Relaxed structures: C2/c Cu6Sn5(001) on P42/nmc HfO2(001)

2 cells of Cu6Sn5(001) on 6 of HfO2(001), with [010] along [100]; the film is strained by −1.5% and −2.3% in the plane and +1.9% along its normal. The learned potential PET-MAD placed the film on the substrate, for up to three pairs of terminations. DFT then relaxed up to 6 Å on each side of the interface, with the rest of the substrate held and the rest of the film rigid, and the same atoms of each slab alone.

The interface (36 Cu, 42 Hf, 84 O and 30 Sn atoms), relaxed in r2SCAN+rVV10:
192
Lattice="7.1284 0 0 0 10.6927 0 0 0 46.08" pbc="T T F"
O 1.755 0.008 6.564
O 5.319 0.008 6.564
O 1.755 3.572 6.564
O 5.319 3.572 6.564
O 1.755 7.136 6.564
O 5.319 7.136 6.564
Hf 1.76 1.789 7.508
Hf 5.324 1.789 7.508
Hf 1.76 5.354 7.508
Hf 5.324 5.354 7.508
Hf 1.76 8.918 7.508
Hf 5.324 8.918 7.508
O 3.543 1.791 8.441
O 7.107 1.791 8.441
O 3.543 5.355 8.441
O 7.107 5.355 8.441
O 3.543 8.92 8.441
O 7.107 8.92 8.441
O 1.761 0.007 9.173
O 5.325 0.007 9.173
O 1.761 3.571 9.173
O 5.325 3.571 9.173
O 1.761 7.135 9.173
O 5.325 7.135 9.173
Hf 3.541 0.001 10.146
Hf 7.105 0.001 10.146
Hf 3.541 3.565 10.146
Hf 7.105 3.565 10.146
Hf 3.541 7.129 10.146
Hf 7.105 7.129 10.146
O 3.56 1.783 11.145
O 7.124 1.783 11.145
O 3.56 5.347 11.145
O 7.124 5.347 11.145
O 3.56 8.911 11.145
O 7.124 8.911 11.145
O 1.784 0 11.742
O 5.348 0 11.742
O 1.784 3.564 11.742
O 5.348 3.564 11.742
O 1.784 7.129 11.742
O 5.348 7.129 11.742
Hf 1.782 1.782 12.756
Hf 5.346 1.782 12.756
Hf 1.782 5.346 12.756
Hf 5.346 5.346 12.756
Hf 1.782 8.911 12.756
Hf 5.346 8.911 12.756
O 0 1.782 13.794
O 3.564 1.782 13.794
O 0 5.346 13.794
O 3.564 5.346 13.794
O 0 8.911 13.794
O 3.564 8.911 13.794
O 1.782 0 14.294
O 5.346 0 14.294
O 1.782 3.564 14.294
O 5.346 3.564 14.294
O 1.782 7.128 14.294
O 5.346 7.128 14.294
Hf 0 0 15.332
Hf 3.564 0 15.332
Hf 0 3.564 15.332
Hf 3.564 3.564 15.332
Hf 0 7.128 15.332
Hf 3.564 7.128 15.332
O 0 1.782 16.37
O 3.564 1.782 16.37
O 0 5.346 16.37
O 3.564 5.346 16.37
O 0 8.911 16.37
O 3.564 8.911 16.37
O 1.782 0 16.87
O 5.346 0 16.87
O 1.782 3.564 16.87
O 5.346 3.564 16.87
O 1.782 7.128 16.87
O 5.346 7.128 16.87
Hf 1.782 1.782 17.908
Hf 5.346 1.782 17.908
Hf 1.782 5.346 17.908
Hf 5.346 5.346 17.908
Hf 1.782 8.911 17.908
Hf 5.346 8.911 17.908
O 0.002 1.792 18.913
O 3.557 1.756 18.928
O 0.003 5.308 18.901
O 3.567 5.363 18.936
O 3.567 8.889 18.919
O 7.124 8.922 18.93
O 5.366 0.025 19.508
O 5.34 3.55 19.508
O 1.817 3.583 19.504
O 1.787 7.139 19.52
O 5.378 7.116 19.501
O 1.807 10.658 19.513
Hf 0.009 0.011 20.498
Hf 3.572 0.022 20.519
Hf 3.556 3.619 20.532
Hf 7.126 3.567 20.468
Hf 3.572 7.179 20.493
Hf 7.12 7.157 20.521
O 0.444 1.791 21.387
O 0.117 5.341 21.416
O 3.992 8.937 21.419
O 3.711 1.811 21.505
O 3.794 5.406 21.498
O 0.168 8.945 21.505
O 5.633 0.137 22.238
O 5.643 3.499 22.213
O 2.089 7.191 22.233
O 2.101 3.682 22.27
O 5.695 7.13 22.265
O 2.095 10.598 22.277
Hf 1.88 1.806 22.999
Hf 5.839 5.322 23.111
Hf 5.553 8.966 23.067
Hf 2.368 5.437 23.245
Hf 5.361 1.815 23.269
Hf 1.931 8.882 23.316
O 0.191 1.89 24.038
O 0.452 5.404 24.043
O 3.531 1.753 24.104
O 4.125 5.269 24.112
O 3.849 8.825 24.057
O 0.119 8.995 24.148
Cu 0.884 6.461 25.678
Cu 4.342 1.241 25.834
Sn 3.117 7.644 26.094
Sn 6.695 2.272 26.178
Cu 0.85 9 26.306
Cu 4.532 3.628 26.686
Cu 3.039 10.092 27.026
Sn 5.667 10.082 27.014
Sn 2.192 4.644 27.107
Cu 6.72 4.747 27.087
Cu 0.888 0.511 27.523
Cu 4.512 5.923 27.54
Sn 6.806 7.217 27.932
Sn 3.176 1.811 28.088
Cu 4.305 8.228 28.463
Cu 0.764 2.852 28.551
Sn 1.879 9.285 29.215
Sn 5.481 3.933 29.268
Cu 0.726 5.11 29.528
Cu 4.275 10.441 29.537
Sn 6.657 0.888 29.779
Sn 3.111 6.262 29.778
Cu 0.694 7.354 30.5
Cu 4.26 1.992 30.559
Sn 5.393 8.36 30.919
Sn 1.838 3.016 30.971
Cu 4.099 4.311 31.505
Cu 0.535 9.657 31.505
Sn 2.864 0.128 31.97
Cu 5.441 0.123 31.969
Cu 1.877 5.469 31.969
Sn 6.428 5.474 31.97
Cu 0.538 1.279 32.44
Cu 4.102 6.626 32.44
Sn 5.373 2.568 33.046
Sn 1.809 7.915 33.046
Cu 0.689 3.604 33.374
Cu 4.253 8.951 33.374
Sn 3.122 4.662 34.151
Sn 6.686 10.008 34.151
Cu 4.271 0.486 34.443
Cu 0.707 5.832 34.443
Sn 1.861 1.679 34.716
Sn 5.425 7.026 34.716
Cu 4.27 2.711 35.522
Cu 0.706 8.057 35.522
Sn 6.716 3.733 35.812
Sn 3.152 9.08 35.812
Cu 4.477 5.024 36.42
Cu 0.913 10.37 36.42
Cu 3.112 0.861 36.849
Cu 6.676 6.208 36.849
Sn 5.715 0.807 36.899
Sn 2.151 6.153 36.899
Cu 0.926 2.007 37.288
Cu 4.49 7.353 37.288
Sn 3.204 3.358 38.12
Sn 6.768 8.704 38.12
Cu 0.66 4.268 38.244
Cu 4.225 9.614 38.244
Sn 1.824 0.088 39.144
Cu 4.297 1.219 39.09
Sn 5.388 5.435 39.144
Cu 0.732 6.566 39.09
Sn 6.597 2.319 39.574
Sn 3.032 7.665 39.574

The strained slab of C2/c Cu6Sn5(001) alone (36 Cu and 30 Sn atoms), relaxed in r2SCAN+rVV10:
66
Lattice="7.1284 0 0 0 10.6927 0 0 0 26.88" pbc="T T F"
Sn 6.812 2.392 6.627
Sn 3.248 7.739 6.627
Cu 4.433 1.283 6.659
Cu 0.868 6.63 6.658
Cu 4.562 3.599 7.408
Cu 0.997 8.946 7.408
Sn 2.197 4.667 7.604
Sn 5.761 10.013 7.605
Cu 6.727 4.774 7.764
Cu 3.163 10.12 7.765
Cu 0.901 0.585 8.162
Cu 4.466 5.931 8.162
Sn 3.126 1.855 8.795
Sn 6.69 7.201 8.795
Cu 0.721 2.891 9.179
Cu 4.285 8.237 9.179
Sn 5.48 3.961 9.925
Sn 1.915 9.307 9.925
Cu 0.729 5.134 10.203
Cu 4.294 10.48 10.204
Sn 6.673 0.889 10.432
Sn 3.108 6.235 10.432
Cu 4.285 2.029 11.25
Cu 0.72 7.375 11.25
Sn 1.824 3.046 11.61
Sn 5.388 8.392 11.61
Cu 4.102 4.339 12.192
Cu 0.538 9.686 12.192
Sn 2.866 0.156 12.657
Cu 5.444 0.151 12.656
Cu 1.88 5.498 12.656
Sn 6.431 5.502 12.657
Cu 0.541 1.308 13.126
Cu 4.105 6.654 13.126
Sn 5.376 2.596 13.733
Sn 1.812 7.943 13.733
Cu 0.692 3.633 14.061
Cu 4.256 8.979 14.061
Sn 3.125 4.69 14.838
Sn 6.689 10.037 14.838
Cu 4.274 0.514 15.13
Cu 0.709 5.861 15.13
Sn 1.864 1.708 15.403
Sn 5.428 7.054 15.403
Cu 4.273 2.739 16.209
Cu 0.709 8.085 16.209
Sn 6.719 3.762 16.499
Sn 3.155 9.108 16.499
Cu 4.48 5.052 17.107
Cu 0.916 10.398 17.107
Cu 3.115 0.89 17.536
Cu 6.679 6.236 17.536
Sn 5.718 0.835 17.586
Sn 2.154 6.181 17.586
Cu 0.928 2.035 17.975
Cu 4.493 7.382 17.975
Sn 3.207 3.386 18.807
Sn 6.771 8.733 18.807
Cu 0.663 4.296 18.931
Cu 4.227 9.642 18.931
Sn 1.827 0.117 19.831
Cu 4.299 1.248 19.777
Sn 5.391 5.463 19.831
Cu 0.735 6.594 19.777
Sn 6.599 2.347 20.261
Sn 3.035 7.694 20.261

The interface (36 Cu, 42 Hf, 84 O and 30 Sn atoms), relaxed in r2SCAN+rVV10:
192
Lattice="7.1284 0 0 0 10.6927 0 0 0 48" pbc="T T F"
O 1.755 0.008 7.365
O 5.319 0.008 7.365
O 1.755 3.572 7.365
O 5.319 3.572 7.365
O 1.755 7.136 7.365
O 5.319 7.136 7.365
Hf 1.76 1.789 8.309
Hf 5.324 1.789 8.309
Hf 1.76 5.354 8.309
Hf 5.324 5.354 8.309
Hf 1.76 8.918 8.309
Hf 5.324 8.918 8.309
O 3.543 1.791 9.242
O 7.107 1.791 9.242
O 3.543 5.355 9.242
O 7.107 5.355 9.242
O 3.543 8.92 9.242
O 7.107 8.92 9.242
O 1.761 0.007 9.974
O 5.325 0.007 9.974
O 1.761 3.571 9.974
O 5.325 3.571 9.974
O 1.761 7.135 9.974
O 5.325 7.135 9.974
Hf 3.541 0.001 10.947
Hf 7.105 0.001 10.947
Hf 3.541 3.565 10.947
Hf 7.105 3.565 10.947
Hf 3.541 7.129 10.947
Hf 7.105 7.129 10.947
O 3.56 1.783 11.946
O 7.124 1.783 11.946
O 3.56 5.347 11.946
O 7.124 5.347 11.946
O 3.56 8.911 11.946
O 7.124 8.911 11.946
O 1.784 0 12.543
O 5.348 0 12.543
O 1.784 3.564 12.543
O 5.348 3.564 12.543
O 1.784 7.129 12.543
O 5.348 7.129 12.543
Hf 1.782 1.782 13.557
Hf 5.346 1.782 13.557
Hf 1.782 5.346 13.557
Hf 5.346 5.346 13.557
Hf 1.782 8.911 13.557
Hf 5.346 8.911 13.557
O 0 1.782 14.595
O 3.564 1.782 14.595
O 0 5.346 14.595
O 3.564 5.346 14.595
O 0 8.911 14.595
O 3.564 8.911 14.595
O 1.782 0 15.095
O 5.346 0 15.095
O 1.782 3.564 15.095
O 5.346 3.564 15.095
O 1.782 7.128 15.095
O 5.346 7.128 15.095
Hf 0 0 16.133
Hf 3.564 0 16.133
Hf 0 3.564 16.133
Hf 3.564 3.564 16.133
Hf 0 7.128 16.133
Hf 3.564 7.128 16.133
O 0 1.782 17.171
O 3.564 1.782 17.171
O 0 5.346 17.171
O 3.564 5.346 17.171
O 0 8.911 17.171
O 3.564 8.911 17.171
O 1.782 0 17.671
O 5.346 0 17.671
O 1.782 3.564 17.671
O 5.346 3.564 17.671
O 1.782 7.128 17.671
O 5.346 7.128 17.671
Hf 1.782 1.782 18.709
Hf 5.346 1.782 18.709
Hf 1.782 5.346 18.709
Hf 5.346 5.346 18.709
Hf 1.782 8.911 18.709
Hf 5.346 8.911 18.709
O 3.562 1.775 19.73
O 7.126 1.846 19.71
O 3.572 5.394 19.735
O 7.127 5.351 19.709
O 0.007 8.91 19.735
O 3.563 8.953 19.715
O 1.745 0.044 20.306
O 5.352 0.019 20.308
O 1.792 3.607 20.309
O 5.308 3.572 20.306
O 1.762 7.127 20.314
O 5.322 7.193 20.318
Hf 0.005 0.035 21.336
Hf 3.566 0.01 21.277
Hf 0.003 3.614 21.262
Hf 3.573 3.567 21.341
Hf 3.554 7.161 21.322
Hf 7.119 7.171 21.306
O 7.006 1.848 22.236
O 6.689 5.383 22.181
O 3.138 8.947 22.201
O 3.372 1.766 22.285
O 3.425 5.375 22.319
O 6.96 8.93 22.314
O 1.513 3.67 23.008
O 1.526 7.057 23.05
O 5.094 10.682 23.01
O 1.437 0.076 23.08
O 5.012 3.507 23.075
O 5.049 7.272 23.082
Hf 5.237 5.375 23.816
Hf 1.252 1.874 23.949
Hf 1.673 8.934 23.868
Hf 4.779 1.735 24.027
Hf 1.767 5.357 24.057
Hf 5.351 8.993 24.093
O 6.963 5.286 24.776
O 3.021 1.872 24.915
O 6.638 1.854 24.872
O 3.582 5.374 24.948
O 0.006 8.908 24.933
O 3.397 9.066 24.854
Cu 4.017 10.164 26.384
Cu 0.463 4.873 26.567
Sn 6.244 0.504 27.088
Sn 2.786 5.883 27.169
Cu 3.91 1.652 27.548
Sn 1.505 2.808 27.602
Sn 5.117 8.02 27.577
Cu 0.447 7.043 27.656
Cu 3.849 3.926 28.502
Cu 0.269 9.293 28.551
Sn 2.734 10.205 28.662
Sn 6.299 4.884 28.77
Cu 0.477 0.901 29.408
Cu 4.066 6.231 29.478
Sn 5.302 2.083 29.807
Cu 2.691 2.014 29.856
Sn 1.76 7.44 29.934
Cu 6.276 7.377 29.909
Cu 4.088 8.576 30.303
Cu 0.507 3.199 30.354
Sn 2.756 4.485 30.941
Sn 6.316 9.863 30.951
Cu 3.876 0.202 31.209
Cu 0.318 5.536 31.248
Sn 1.475 1.245 32.049
Sn 5.031 6.595 32.068
Cu 3.883 2.42 32.329
Cu 0.319 7.766 32.329
Sn 6.308 3.598 32.626
Sn 2.743 8.944 32.626
Cu 3.86 4.645 33.4
Cu 0.296 9.992 33.4
Sn 4.975 0.33 33.729
Sn 1.411 5.676 33.729
Cu 0.145 1.618 34.336
Cu 3.71 6.965 34.336
Sn 2.474 2.781 34.801
Cu 5.052 2.776 34.8
Cu 1.488 8.123 34.8
Sn 6.038 8.127 34.801
Cu 0.149 3.933 35.271
Cu 3.713 9.279 35.271
Sn 5.009 5.244 35.867
Sn 1.445 10.59 35.867
Cu 3.864 0.906 36.218
Cu 0.3 6.252 36.218
Sn 6.292 1.989 37.014
Sn 2.728 7.336 37.014
Cu 3.92 3.138 37.241
Cu 0.356 8.484 37.241
Sn 1.517 4.319 37.493
Sn 5.081 9.665 37.493
Cu 0.38 0.033 38.271
Cu 3.944 5.379 38.271
Sn 2.863 1.086 38.804
Sn 6.427 6.432 38.804
Cu 0.547 2.303 39.261
Cu 4.112 7.649 39.261
Cu 2.758 3.532 39.637
Cu 6.322 8.879 39.637
Sn 5.314 3.544 39.752
Sn 1.75 8.891 39.752
Cu 0.566 4.593 40.015
Cu 4.13 9.939 40.015
Sn 6.191 0.63 40.662
Sn 2.627 5.977 40.662

The strained slab of C2/c Cu6Sn5(001) alone (36 Cu and 30 Sn atoms), relaxed in r2SCAN+rVV10:
66
Lattice="7.1284 0 0 0 10.6927 0 0 0 28" pbc="T T F"
Cu 0.689 4.865 7.03
Cu 4.258 10.21 7.033
Sn 6.475 0.722 7.365
Sn 2.91 6.065 7.365
Sn 1.619 2.643 7.746
Sn 5.183 7.985 7.745
Cu 4.022 1.708 7.925
Cu 0.459 7.056 7.925
Cu 3.806 3.998 8.815
Cu 0.239 9.345 8.814
Sn 6.27 4.912 9.028
Sn 2.704 10.258 9.025
Cu 0.537 0.935 9.774
Cu 4.101 6.282 9.774
Sn 5.361 2.103 10.118
Sn 1.797 7.45 10.118
Cu 2.738 2.092 10.184
Cu 6.302 7.438 10.184
Cu 0.538 3.269 10.614
Cu 4.102 8.617 10.612
Sn 2.776 4.539 11.252
Sn 6.34 9.885 11.252
Cu 3.916 0.246 11.53
Cu 0.353 5.593 11.53
Sn 1.497 1.281 12.332
Sn 5.06 6.628 12.332
Cu 3.927 2.458 12.622
Cu 0.362 7.804 12.622
Sn 6.351 3.636 12.919
Sn 2.787 8.982 12.919
Cu 3.904 4.684 13.693
Cu 0.34 10.03 13.693
Sn 5.019 0.368 14.022
Sn 1.454 5.714 14.022
Cu 0.189 1.656 14.629
Cu 3.753 7.003 14.629
Sn 2.518 2.819 15.095
Cu 5.096 2.814 15.094
Cu 1.531 8.161 15.094
Sn 6.082 8.165 15.095
Cu 0.193 3.971 15.564
Cu 3.757 9.317 15.564
Sn 5.053 5.282 16.16
Sn 1.489 10.628 16.16
Cu 3.908 0.944 16.511
Cu 0.344 6.291 16.511
Sn 6.336 2.027 17.308
Sn 2.772 7.374 17.308
Cu 3.964 3.176 17.534
Cu 0.4 8.522 17.534
Sn 1.56 4.357 17.786
Sn 5.125 9.703 17.786
Cu 0.423 0.071 18.564
Cu 3.988 5.417 18.564
Sn 2.907 1.124 19.097
Sn 6.471 6.47 19.097
Cu 0.591 2.341 19.554
Cu 4.155 7.687 19.554
Cu 2.802 3.57 19.93
Cu 6.366 8.917 19.93
Sn 5.358 3.582 20.045
Sn 1.794 8.929 20.045
Cu 0.609 4.631 20.308
Cu 4.174 9.977 20.308
Sn 6.235 0.669 20.956
Sn 2.671 6.015 20.956

The interface (36 Cu, 42 Hf, 84 O and 30 Sn atoms), relaxed in r2SCAN+rVV10:
192
Lattice="7.1284 0 0 0 10.6927 0 0 0 46.08" pbc="T T F"
O 1.755 0.008 6.569
O 5.319 0.008 6.569
O 1.755 3.572 6.569
O 5.319 3.572 6.569
O 1.755 7.136 6.569
O 5.319 7.136 6.569
Hf 1.76 1.789 7.513
Hf 5.324 1.789 7.513
Hf 1.76 5.354 7.513
Hf 5.324 5.354 7.513
Hf 1.76 8.918 7.513
Hf 5.324 8.918 7.513
O 3.543 1.791 8.447
O 7.107 1.791 8.447
O 3.543 5.355 8.447
O 7.107 5.355 8.447
O 3.543 8.92 8.447
O 7.107 8.92 8.447
O 1.761 0.007 9.178
O 5.325 0.007 9.178
O 1.761 3.571 9.178
O 5.325 3.571 9.178
O 1.761 7.135 9.178
O 5.325 7.135 9.178
Hf 3.541 0.001 10.151
Hf 7.105 0.001 10.151
Hf 3.541 3.565 10.151
Hf 7.105 3.565 10.151
Hf 3.541 7.129 10.151
Hf 7.105 7.129 10.151
O 3.56 1.783 11.15
O 7.124 1.783 11.15
O 3.56 5.347 11.15
O 7.124 5.347 11.15
O 3.56 8.911 11.15
O 7.124 8.911 11.15
O 1.784 0 11.748
O 5.348 0 11.748
O 1.784 3.564 11.748
O 5.348 3.564 11.748
O 1.784 7.129 11.748
O 5.348 7.129 11.748
Hf 1.782 1.782 12.761
Hf 5.346 1.782 12.761
Hf 1.782 5.346 12.761
Hf 5.346 5.346 12.761
Hf 1.782 8.911 12.761
Hf 5.346 8.911 12.761
O 0 1.782 13.8
O 3.564 1.782 13.8
O 0 5.346 13.8
O 3.564 5.346 13.8
O 0 8.911 13.8
O 3.564 8.911 13.8
O 1.782 0 14.299
O 5.346 0 14.299
O 1.782 3.564 14.299
O 5.346 3.564 14.299
O 1.782 7.128 14.299
O 5.346 7.128 14.299
Hf 0 0 15.337
Hf 3.564 0 15.337
Hf 0 3.564 15.337
Hf 3.564 3.564 15.337
Hf 0 7.128 15.337
Hf 3.564 7.128 15.337
O 0 1.782 16.376
O 3.564 1.782 16.376
O 0 5.346 16.376
O 3.564 5.346 16.376
O 0 8.911 16.376
O 3.564 8.911 16.376
O 1.782 0 16.875
O 5.346 0 16.875
O 1.782 3.564 16.875
O 5.346 3.564 16.875
O 1.782 7.128 16.875
O 5.346 7.128 16.875
Hf 1.782 1.782 17.913
Hf 5.346 1.782 17.913
Hf 1.782 5.346 17.913
Hf 5.346 5.346 17.913
Hf 1.782 8.911 17.913
Hf 5.346 8.911 17.913
O 3.564 1.688 18.874
O 0.001 5.29 18.913
O 3.563 8.91 18.92
O 7.122 8.856 18.933
O 0.006 1.828 18.96
O 3.563 5.373 18.951
O 5.4 0.024 19.506
O 1.826 3.58 19.532
O 5.322 3.558 19.517
O 1.787 7.13 19.529
O 5.376 7.096 19.527
O 1.762 10.667 19.496
Hf 3.561 0.033 20.454
Hf 0.006 0.115 20.549
Hf 7.115 3.609 20.485
Hf 3.572 7.189 20.493
Hf 3.559 3.674 20.559
Hf 7.127 7.202 20.552
O 3.556 1.825 21.358
O 4.005 8.945 21.388
O 0.318 1.87 21.542
O 0.182 5.372 21.471
O 3.788 5.454 21.546
O 0.14 9.005 21.522
O 5.591 0.198 22.232
O 5.586 3.541 22.197
O 1.99 7.273 22.221
O 2.083 10.63 22.176
O 2.134 3.687 22.331
O 5.687 7.16 22.311
Hf 2.227 1.797 23.049
Hf 5.413 9.022 23.034
Hf 5.652 5.33 23.153
Hf 2.105 5.493 23.187
Hf 5.83 1.872 23.34
Hf 1.716 8.997 23.253
O 3.929 1.853 23.996
O 3.679 9.03 24.029
O 0.318 5.354 24.064
O 3.871 5.53 24.147
O 7.08 9.123 24.134
O 0.558 1.568 24.161
Cu 0.745 0.2 25.733
Sn 6.33 3.937 25.919
Sn 3.039 9.741 26.08
Cu 4.236 5.531 26.151
Sn 1.827 6.922 26.345
Sn 5.38 1.061 26.463
Cu 0.78 2.307 27.28
Sn 3.244 3.333 27.33
Cu 4.262 7.777 27.286
Sn 6.76 8.763 27.363
Cu 0.868 4.714 27.908
Cu 4.467 10.017 28.321
Cu 3.081 5.792 28.48
Sn 5.688 5.894 28.464
Cu 6.743 0.455 28.629
Sn 2.171 0.599 28.756
Cu 0.907 6.997 29.017
Cu 4.554 1.682 29.057
Sn 6.788 2.99 29.659
Sn 3.185 8.235 29.724
Cu 4.32 4.008 29.92
Cu 0.757 9.32 29.971
Sn 1.888 5.019 30.688
Sn 5.496 10.37 30.809
Cu 0.744 0.869 31.094
Cu 4.314 6.194 31.073
Sn 3.185 2.053 31.352
Sn 6.749 7.399 31.352
Cu 0.738 3.1 32.125
Cu 4.302 8.447 32.125
Sn 5.417 4.131 32.454
Sn 1.853 9.477 32.454
Cu 4.152 0.073 33.062
Cu 0.587 5.419 33.062
Cu 1.929 1.231 33.526
Sn 6.48 1.236 33.527
Sn 2.916 6.582 33.527
Cu 5.494 6.578 33.526
Cu 4.155 2.388 33.997
Cu 0.591 7.734 33.997
Sn 1.861 3.676 34.603
Sn 5.426 9.023 34.603
Cu 4.314 4.703 34.921
Cu 0.749 10.049 34.921
Sn 3.165 0.449 35.736
Sn 6.73 5.796 35.736
Cu 0.792 1.59 35.984
Cu 4.357 6.936 35.984
Sn 5.507 2.76 36.257
Sn 1.943 8.106 36.257
Cu 0.753 3.831 37.024
Cu 4.318 9.177 37.024
Sn 3.179 4.867 37.367
Sn 6.743 10.213 37.367
Cu 4.513 0.793 38.015
Cu 0.949 6.14 38.015
Cu 6.759 1.953 38.422
Cu 3.194 7.3 38.422
Sn 2.241 2.075 38.501
Sn 5.805 7.421 38.501
Cu 4.612 3.134 38.773
Cu 1.048 8.48 38.773
Cu 0.933 0.11 39.504
Cu 4.497 5.456 39.504
Sn 6.856 4.342 39.577
Sn 3.292 9.688 39.577

The strained slab of C2/c Cu6Sn5(001) alone (36 Cu and 30 Sn atoms), relaxed in r2SCAN+rVV10:
66
Lattice="7.1284 0 0 0 10.6927 0 0 0 26.88" pbc="T T F"
Sn 6.646 4.437 6.6
Sn 3.084 9.784 6.6
Sn 5.417 1.316 7.03
Sn 1.852 6.663 7.03
Cu 0.767 0.185 7.088
Cu 4.329 5.531 7.087
Cu 0.672 2.481 7.917
Cu 4.236 7.828 7.916
Sn 3.194 3.378 7.98
Sn 6.758 8.725 7.979
Cu 0.934 4.745 8.887
Cu 4.499 10.091 8.888
Cu 6.696 0.536 9.323
Sn 2.17 0.613 9.295
Cu 3.132 5.883 9.323
Sn 5.733 5.96 9.294
Cu 4.487 1.74 9.732
Cu 0.923 7.087 9.732
Sn 6.735 3.005 10.352
Sn 3.17 8.352 10.352
Cu 4.303 4.051 10.649
Cu 0.738 9.397 10.649
Sn 1.879 5.065 11.441
Sn 5.444 10.412 11.441
Cu 0.723 0.925 11.757
Cu 4.287 6.272 11.757
Sn 3.17 2.1 12.038
Sn 6.734 7.447 12.038
Cu 0.722 3.148 12.811
Cu 4.287 8.494 12.811
Sn 5.402 4.178 13.14
Sn 1.837 9.525 13.14
Cu 4.136 0.121 13.748
Cu 0.572 5.467 13.748
Cu 1.914 1.279 14.212
Sn 6.465 1.283 14.213
Sn 2.901 6.63 14.213
Cu 5.479 6.625 14.212
Cu 4.14 2.435 14.683
Cu 0.576 7.781 14.683
Sn 1.846 3.724 15.289
Sn 5.41 9.07 15.289
Cu 4.298 4.75 15.607
Cu 0.734 10.096 15.607
Sn 3.15 0.497 16.422
Sn 6.714 5.843 16.422
Cu 0.777 1.638 16.669
Cu 4.341 6.984 16.669
Sn 5.492 2.807 16.943
Sn 1.927 8.153 16.943
Cu 0.738 3.878 17.71
Cu 4.303 9.225 17.71
Sn 3.164 4.915 18.052
Sn 6.728 10.261 18.052
Cu 4.497 0.841 18.701
Cu 0.933 6.187 18.701
Cu 6.743 2.001 19.108
Cu 3.179 7.347 19.108
Sn 2.226 2.122 19.187
Sn 5.79 7.468 19.187
Cu 4.597 3.181 19.459
Cu 1.032 8.528 19.459
Cu 0.918 0.157 20.19
Cu 4.482 5.503 20.19
Sn 6.841 4.389 20.263
Sn 3.277 9.736 20.263
